Relaxed structures from a DFT study of a regular O atom near the interface of amorphous Al2O3 on amorphous In3GaZn2O8

They can include metastable forms and reference structures, such as a clean host or a free molecule. Learned potentials proposed many of the starting structures, and made any amorphous part.

A reaction's end (Al52Ga10HIn30O158Zn20, charge +1), relaxed in HSE06:
271
Lattice="11 0 0 0 11 0 0 0 26.1985" pbc="T T T"
O 0.262 9.984 0.214
In 8.257 3.534 0.316
O 7.618 9.546 0.251
O 5.535 7.243 0.633
In 2.643 3.726 0.717
Zn 3.604 0.289 0.754
O 6.025 3.186 1.1
Ga 5.769 5.345 1.056
In 3.457 7.457 1.111
O 1.292 7.662 1.125
In 9.415 8.979 1.071
Zn 7.56 0.402 1.17
O 9.333 5.026 1.154
O 3.898 5.232 1.441
In 0.155 5.92 1.437
Zn 10.97 2.334 1.65
O 9.034 2.103 1.659
O 3.26 9.646 1.763
O 3.313 1.985 1.914
Zn 1.319 9.696 1.948
O 1.032 3.876 2.281
O 6.01 0.147 2.394
O 9.472 7.423 2.408
O 0.857 0.741 2.597
O 8.881 10.461 2.556
In 5.407 2.1 2.736
O 6.542 5.677 2.767
Zn 8.481 5.667 2.767
O 3.895 7.241 3.168
Zn 4.164 5.148 3.443
Ga 2.361 1.495 3.48
Zn 8.872 2.669 3.522
Ga 10.326 0.018 3.557
O 0.58 6.433 3.616
O 0.248 9.379 3.643
In 4.224 9.377 3.617
O 7.179 1.938 3.992
O 4.766 3.463 4.143
O 9.45 4.424 4.058
Ga 10.215 7.672 4.117
O 6.113 8.913 4.22
In 7.224 10.678 4.208
O 3.545 0.301 4.289
In 0.655 4.366 4.328
Zn 2.312 7.041 4.326
O 10.033 1.449 4.612
In 6.446 6.889 4.604
O 2.682 5.207 4.832
O 1.782 2.524 4.901
O 8.552 7.111 5
O 2.919 8.648 5.258
Zn 1.17 9.444 5.411
In 6.296 2.883 5.617
O 8.837 10.156 5.58
O 6.867 4.981 5.69
O 10.838 8.05 5.9
O 6.353 0.476 6.033
Zn 4.333 0.487 6.054
In 8.972 4.925 6.086
In 3.082 3.866 6.267
O 0.133 4.824 6.302
O 5.16 6.91 6.269
In 9.139 1.036 6.494
Zn 1.158 1.556 6.547
O 4.504 2.378 6.608
O 8.096 2.929 6.774
In 8.892 8.376 6.837
O 1.139 10.625 6.887
Zn 0.374 6.541 7.089
In 3.886 8.218 7.136
Zn 5.857 5.448 7.317
O 10.584 2.043 7.483
O 9.346 6.375 7.649
O 4.322 10.252 7.606
O 2.115 2.785 7.788
O 1.778 7.73 7.89
O 7.188 8.718 7.961
In 6.45 10.732 8.027
O 4.156 4.687 8.078
Ga 0.923 9.439 8.244
O 8.367 0.544 8.426
In 4.01 2.495 8.702
O 10.176 9.101 8.796
O 5.957 1.693 8.949
In 7.774 2.763 8.87
O 6.809 4.804 8.929
In 0.343 2.985 9.118
O 4.389 7.976 9.219
Zn 8.622 5.576 9.265
O 9.42 3.827 9.757
Zn 2.226 7.489 9.843
In 6.552 8.102 9.849
In 3.966 10.056 9.842
O 1.828 9.613 9.851
O 3.295 1.011 9.966
In 4.765 5.216 10.034
In 9.247 0.099 10.234
O 6.082 10.126 10.188
O 10.886 1.28 10.341
O 1.724 3.785 10.426
O 8.477 7.178 10.427
Ga 10.115 8.053 10.36
Zn 1.547 0.428 10.656
O 4.559 3.264 10.709
O 0.484 6.915 10.687
Zn 5.927 1.669 10.935
O 7.956 1.698 10.928
O 3.167 6.307 11.063
O 5.981 6.481 11.138
O 9.805 9.512 11.542
Ga 2.928 2.845 11.564
In 9.19 2.999 11.928
In 1.35 5.341 11.896
O 3.738 9.508 11.993
Zn 7.824 6.439 12.187
O 2.091 1.367 12.294
In 4.473 7.458 12.284
O 10.779 4.041 12.555
O 5.351 1.194 12.685
O 7.962 4.59 12.724
O 6.229 8.509 12.739
Zn 5.535 10.304 12.735
O 2.848 4.146 12.856
O 10.026 1.422 13.334
Ga 9.915 8.97 13.324
Ga 0.854 1.467 13.607
O 8.697 7.58 13.556
In 2.466 9.432 13.621
O 0.614 8.384 13.754
O 3.4 7.522 13.995
O 0.894 5.674 14.098
Ga 5.905 1.98 14.211
O 5.618 3.834 14.263
Al 7.389 4.199 14.325
Al 10.967 4.227 14.282
Zn 3.801 4.452 14.389
O 7.704 2.431 14.491
O 1.369 10.951 14.514
In 7.136 8.553 14.602
O 6.353 10.488 14.665
O 0.929 2.86 14.804
O 9.403 9.942 14.842
Al 0.748 7.119 14.99
In 9.172 1.098 15.231
O 9.552 4.443 15.366
O 7.295 5.639 15.44
O 3.115 9.406 15.687
Al 3.655 7.658 15.829
O 5.252 1.576 15.941
O 4.053 5.795 15.89
O 10.219 7.277 15.918
O 5.64 7.685 15.945
Al 8.956 6.03 16.058
O 1.946 6.943 16.238
Al 1.869 10.548 16.201
Al 6.147 0.072 16.288
O 3.024 3.564 16.27
Al 9.774 8.99 16.328
Al 5.748 5.876 16.425
Al 1.274 2.661 16.571
O 8.09 8.438 16.633
Al 2.4 5.242 16.671
O 7.827 0.429 16.767
O 2.13 1.148 16.822
O 10.42 2.054 16.794
Al 4.544 2.892 16.936
O 0.328 9.761 16.866
O 0.681 4.389 17.015
Al 9.77 3.679 17.223
O 5.708 4.214 17.252
O 5.522 9.859 17.397
Al 6.536 8.287 17.496
O 8.9 5.271 17.689
O 8.038 2.965 17.761
O 3.885 7.772 17.875
O 6.602 6.432 17.992
Al 7.234 4.504 18.133
O 2.624 10.287 18.189
Al 7.886 1.304 18.288
Al 4.102 9.428 18.331
O 4.201 2.082 18.435
O 2.553 5.349 18.426
O 1.434 2.616 18.646
Al 0.859 9.682 18.59
Al 2.559 1.16 18.664
Al 2.694 7.007 18.925
Al 1.072 4.434 18.957
O 6.45 0.688 19.138
O 10.223 3.57 19.098
O 1.311 8.061 19.082
O 10.114 9.172 19.129
O 9.291 0.913 19.272
Al 10.848 1.857 19.276
O 6.805 8.584 19.25
O 0.806 0.266 19.447
O 0.023 5.853 19.421
Al 9.399 5.121 19.744
Al 7.182 6.862 19.718
Al 10.636 7.557 19.777
Al 5.058 1.634 19.942
O 7.496 4.807 19.89
O 8.912 6.868 20.078
O 4.51 9.434 20.135
Al 9.446 10.404 20.185
Al 6.348 10.066 20.258
O 3.335 0.976 20.374
O 3.34 6.813 20.561
O 1.668 4.347 20.785
O 5.882 2.945 20.941
O 5.87 6.453 20.867
O 7.948 10.251 21.025
O 0.256 1.939 21.075
Al 6.053 4.725 21.349
Al 4.75 7.813 21.301
Al 0.934 0.306 21.378
O 5.568 0.477 21.369
Al 3.784 10.599 21.436
O 0.105 7.729 21.486
O 2.082 9.923 21.5
O 9.979 4.577 21.611
Al 2.79 5.467 21.592
O 10.412 10.458 21.629
Al 0.45 3.494 21.706
O 6.103 8.848 21.954
O 4.238 4.602 22.2
Al 6.468 1.827 22.263
Al 10.906 6.179 22.311
Al 1.701 8.272 22.329
O 3.545 8.235 22.608
Al 7.524 9.587 22.598
O 1.656 6.306 22.682
O 8.149 2.343 22.756
O 7.129 4.925 22.84
Al 8.774 4.215 23.049
O 2.81 2.378 23.249
O 3.968 10.896 23.247
Al 10.468 10.039 23.322
O 0.97 0.425 23.357
H 1.911 2.906 23.362
O 0.757 3.631 23.39
O 8.971 8.957 23.377
O 9.628 6.07 23.488
O 7.015 0.067 23.565
Al 4.149 3.477 23.584
O 5.595 2.466 23.681
O 0.722 8.819 23.82
Al 2.605 0.745 23.905
O 4.934 6.415 24.085
Al 8.343 1.255 24.191
Al 4.1 7.898 24.236
Al 6.515 5.849 24.277
Al 5.371 10.797 24.34
Al 9.151 7.483 24.368
O 9.784 0.28 24.503
O 9.368 3.672 24.643
O 7.473 7.256 24.813
O 5.323 9.111 24.825
Al 0.109 3.71 25.001
O 2.761 8.014 25.348
Al 0.438 0.523 25.371
O 4.072 3.48 25.36
O 2.242 0.461 25.558
O 7.448 1.777 25.613
Al 5.645 2.491 25.617
Al 0.965 8.358 25.597
O 5.036 0.794 25.731
O 6.689 4.797 25.666
O 10.227 7.693 25.722
O 0.31 2.199 25.914
Al 6.513 8.331 25.885
O 1.07 4.823 25.97

A reaction's end (Al52Ga10HIn30O158Zn20, charge +1), relaxed in HSE06:
271
Lattice="11 0 0 0 11 0 0 0 26.1985" pbc="T T T"
O 0.703 10.236 0.057
In 8.358 3.516 0.274
O 7.435 9.401 0.283
O 5.531 7.055 0.579
Zn 3.566 0.355 0.75
In 2.435 3.792 0.841
Zn 6.861 0.173 0.858
O 9.226 5.214 0.985
O 5.915 3.153 1.131
Ga 5.717 5.193 1.069
In 3.46 7.45 1.087
O 1.303 7.773 1.144
In 9.205 9.021 1.233
O 3.84 5.185 1.431
In 0.073 6.077 1.474
Zn 10.978 2.357 1.606
O 9.104 2.281 1.712
O 3.274 9.702 1.714
O 3.236 2.043 1.93
Zn 1.311 9.766 1.93
O 0.924 3.941 2.331
O 5.804 0.123 2.467
O 9.403 7.415 2.48
O 0.816 0.78 2.599
O 8.815 10.523 2.59
Zn 8.43 5.625 2.727
In 5.314 2.124 2.806
O 6.493 5.619 2.769
O 3.894 7.271 3.126
Ga 2.301 1.524 3.504
Zn 4.158 5.205 3.457
Ga 10.289 0.055 3.568
Zn 8.831 2.709 3.552
O 0.562 6.493 3.619
O 0.21 9.415 3.625
In 4.254 9.452 3.561
O 7.122 1.95 3.969
O 9.408 4.487 4.055
O 4.717 3.515 4.198
Ga 10.186 7.698 4.171
O 6.137 8.916 4.158
In 7.221 10.705 4.213
O 3.509 0.35 4.289
Zn 2.314 7.097 4.304
In 0.622 4.421 4.357
O 9.999 1.488 4.617
In 6.45 6.908 4.614
O 2.654 5.263 4.835
O 1.752 2.574 4.907
O 8.533 7.151 5.064
O 2.941 8.702 5.215
Zn 1.18 9.474 5.381
In 6.295 2.891 5.64
O 8.837 10.179 5.582
O 6.847 5 5.694
O 10.843 8.094 5.915
O 6.324 0.479 6.016
Zn 4.301 0.505 6.059
In 8.944 4.978 6.101
In 3.111 3.892 6.236
O 0.091 4.863 6.312
O 5.146 6.94 6.259
In 9.154 1.052 6.507
Zn 1.169 1.586 6.558
O 4.503 2.389 6.615
O 8.099 2.945 6.763
In 8.89 8.421 6.88
O 1.15 10.652 6.862
Zn 0.365 6.574 7.108
In 3.881 8.258 7.126
Zn 5.843 5.483 7.324
O 10.595 2.045 7.501
O 4.299 10.285 7.607
O 9.348 6.417 7.67
O 2.119 2.833 7.763
O 1.789 7.764 7.865
O 7.164 8.743 7.976
In 6.427 10.758 8.025
O 4.16 4.714 8.081
Ga 0.932 9.468 8.223
O 8.357 0.546 8.407
In 3.995 2.534 8.71
O 10.18 9.129 8.775
O 5.948 1.716 8.93
In 7.766 2.778 8.863
O 6.812 4.823 8.921
In 0.358 3.011 9.123
O 4.37 8.025 9.221
Zn 8.621 5.593 9.274
O 9.423 3.838 9.718
Zn 2.26 7.517 9.82
O 1.819 9.644 9.836
In 6.545 8.147 9.879
In 3.954 10.091 9.863
O 3.28 1.049 9.976
In 4.795 5.214 10.051
In 9.256 0.101 10.208
O 6.066 10.175 10.183
O 10.877 1.307 10.341
Ga 10.133 8.061 10.339
O 1.798 3.773 10.39
O 8.483 7.208 10.413
O 0.506 6.918 10.623
Zn 1.529 0.442 10.663
O 4.592 3.264 10.714
Zn 5.938 1.655 10.932
O 7.955 1.686 10.892
O 3.189 6.326 11.053
O 5.984 6.513 11.135
O 9.832 9.523 11.515
Ga 2.961 2.82 11.572
In 1.397 5.342 11.84
In 9.198 2.983 11.881
O 3.713 9.536 12.017
Zn 7.839 6.422 12.158
O 2.096 1.35 12.306
In 4.464 7.487 12.291
O 10.835 4.004 12.416
O 7.933 4.555 12.608
O 5.339 1.226 12.696
O 6.211 8.547 12.719
O 2.885 4.144 12.846
Zn 5.514 10.338 12.794
O 10.02 1.425 13.306
Ga 9.913 8.981 13.301
O 8.685 7.599 13.507
Ga 0.839 1.462 13.597
O 0.616 8.403 13.745
In 2.457 9.459 13.662
O 0.872 5.69 13.995
O 3.401 7.537 14.014
Al 10.948 4.234 14.138
Ga 5.904 2.05 14.206
O 5.68 3.892 14.262
Al 7.524 4.223 14.291
Zn 3.856 4.497 14.363
O 7.709 2.423 14.463
In 7.117 8.516 14.591
O 1.349 10.977 14.566
O 0.926 2.904 14.739
O 6.36 10.463 14.678
O 9.427 9.953 14.82
Al 0.742 7.099 14.946
O 9.438 4.508 15.009
In 9.146 1.097 15.209
O 7.28 5.704 15.366
O 3.048 9.386 15.737
O 5.257 1.58 15.931
O 4.053 5.772 15.913
Al 8.976 5.966 15.944
O 10.201 7.263 15.859
Al 3.633 7.636 15.852
O 5.622 7.685 15.954
O 1.914 6.872 16.215
Al 6.158 0.074 16.289
O 3.008 3.53 16.287
Al 9.762 8.972 16.291
Al 1.807 10.539 16.263
Al 5.773 5.861 16.399
Al 1.215 2.652 16.488
O 8.076 8.495 16.614
O 10.383 2.079 16.699
Al 2.388 5.194 16.697
O 7.835 0.421 16.792
O 2.039 1.155 16.89
Al 4.552 2.886 16.943
O 0.277 9.734 16.943
O 0.648 4.308 17.082
O 5.745 4.194 17.238
Al 9.784 3.586 17.435
O 5.502 9.864 17.396
O 8.902 5.167 17.524
Al 6.541 8.292 17.481
O 3.846 7.771 17.849
O 8.05 2.899 17.858
O 6.639 6.421 17.971
Al 7.284 4.478 18.111
O 2.578 10.281 18.232
Al 7.928 1.239 18.346
Al 4.077 9.425 18.317
O 4.21 2.048 18.439
O 2.543 5.318 18.449
Al 2.554 1.156 18.698
Al 0.822 9.632 18.674
O 1.427 2.574 18.851
Al 2.698 6.984 18.921
Al 1.1 4.384 19.072
O 6.48 0.622 19.176
O 10.193 3.511 19.24
O 1.321 8.015 19.163
O 6.835 8.572 19.235
O 10.152 9.103 19.302
O 9.325 0.905 19.387
O 0.034 5.761 19.49
O 0.756 0.203 19.597
Al 10.887 1.865 19.56
Al 7.228 6.851 19.678
Al 5.074 1.558 19.933
O 7.513 4.756 19.88
Al 10.67 7.455 19.929
Al 9.441 5.065 20.027
O 8.925 6.83 20.073
O 4.537 9.389 20.117
Al 6.391 10.019 20.272
Al 9.497 10.377 20.281
O 3.376 0.889 20.38
O 3.447 6.814 20.505
O 5.899 2.865 20.941
O 1.84 4.34 20.881
O 5.945 6.429 20.853
O 7.977 10.224 21.075
O 0.424 1.917 21.31
Al 6.145 4.681 21.265
Al 4.825 7.796 21.252
O 5.576 0.392 21.394
Al 0.932 0.197 21.468
Al 3.804 10.486 21.451
Al 2.949 5.531 21.584
O 0.175 7.44 21.636
O 2.087 9.862 21.578
O 9.79 4.704 21.755
O 10.402 10.414 21.782
O 6.16 8.803 21.937
Al 1.379 3.13 22.064
O 4.375 4.611 22.143
Al 6.45 1.725 22.244
Al 1.716 8.17 22.391
Al 0.175 5.801 22.586
O 3.641 8.272 22.563
Al 7.569 9.508 22.624
O 8.136 2.156 22.712
O 7.169 4.786 22.797
O 1.956 6.336 22.784
O 2.817 2.409 22.884
Al 8.73 3.887 22.906
O 0.738 4.088 23.339
O 4.002 10.879 23.283
Al 4.166 3.411 23.394
O 1.035 0.435 23.462
O 8.973 8.854 23.466
Al 10.45 9.956 23.466
O 7.042 10.966 23.631
O 5.58 2.398 23.675
Al 2.681 0.867 23.759
O 0.755 8.794 23.857
O 10.216 6.04 24.046
O 5.013 6.366 24.075
Al 8.361 1.17 24.219
Al 6.561 5.686 24.221
Al 4.11 7.816 24.184
Al 5.396 10.701 24.362
Al 9.298 7.412 24.509
O 9.83 0.284 24.563
O 9.314 3.59 24.553
O 7.585 7.022 24.849
O 5.356 9.004 24.79
Al 0.014 4.114 24.928
Al 0.568 0.764 25.281
H 3.344 2.403 25.316
O 3.888 3.264 25.261
O 2.814 8.021 25.342
O 2.496 1.091 25.46
O 6.516 4.482 25.526
O 7.475 1.753 25.629
Al 5.771 2.559 25.582
Al 1.034 8.521 25.638
O 5.199 0.727 25.807
O 0.333 2.455 25.837
Al 6.5 8.103 25.797
O 10.187 8.056 25.886
O 1.044 5.024 26.059
